Relaxed structures: FrPtF6

In FrPtF6, one Pt atom in 4 was replaced by Co or Ag. All runs used one cell of 32 atoms, in which the atoms and the lattice relaxed.

FrPtF6 (R-3m), relaxed in PBEsol (VASP):
{"group": "R-3m", "cell": {"a": 5.724, "c": 15.94}, "sites": [["F", "18h", 0.0195, 0.5098, 0.0973], ["Fr", "3a", 0, 0, 0], ["Pt", "3b", 0, 0, 0.5]]}

FrPtF6 (R-3m), relaxed in r2SCAN (VASP):
{"group": "R-3m", "cell": {"a": 5.728, "c": 15.749}, "sites": [["F", "18h", 0.0185, 0.5092, 0.0969], ["Fr", "3a", 0, 0, 0], ["Pt", "3b", 0, 0, 0.5]]}

Co substituting for Pt in FrPtF6 (R-3m), 1 in 4, spin-polarized, relaxed in PBEsol (VASP):
{"group": "R-3m", "cell": {"a": 11.413, "c": 15.759}, "sites": [["Co", "3b", 0, 0, 0.5], ["F", "18h", 0.0727, 0.1453, 0.5645], ["F", "18h", 0.0879, 0.1758, 0.7633], ["F", "36i", 0.009, 0.2543, 0.9033], ["Fr", "3a", 0, 0, 0], ["Fr", "9e", 0, 0.5, 0], ["Pt", "9d", 0, 0.5, 0.5]]}

Ag substituting for Pt in FrPtF6 (R-3m), 1 in 4, relaxed in PBEsol (VASP):
{"group": "R-3m", "cell": {"a": 11.49, "c": 15.849}, "sites": [["Ag", "3b", 0, 0, 0.5], ["F", "18h", 0.0777, 0.1555, 0.5693], ["F", "18h", 0.0886, 0.1772, 0.7637], ["F", "36i", 0.0106, 0.255, 0.9032], ["Fr", "3a", 0, 0, 0], ["Fr", "9e", 0, 0.5, 0], ["Pt", "9d", 0, 0.5, 0.5]]}

Ag substituting for Pt in FrPtF6 (R-3m), 1 in 4, relaxed in r2SCAN (VASP):
{"group": "R-3m", "cell": {"a": 11.53, "c": 15.617}, "sites": [["Ag", "3b", 0, 0, 0.5], ["F", "18h", 0.0778, 0.1557, 0.5698], ["F", "18h", 0.0886, 0.1771, 0.7629], ["F", "36i", 0.0101, 0.2547, 0.9037], ["Fr", "3a", 0, 0, 0], ["Fr", "9e", 0, 0.5, 0], ["Pt", "9d", 0, 0.5, 0.5]]}
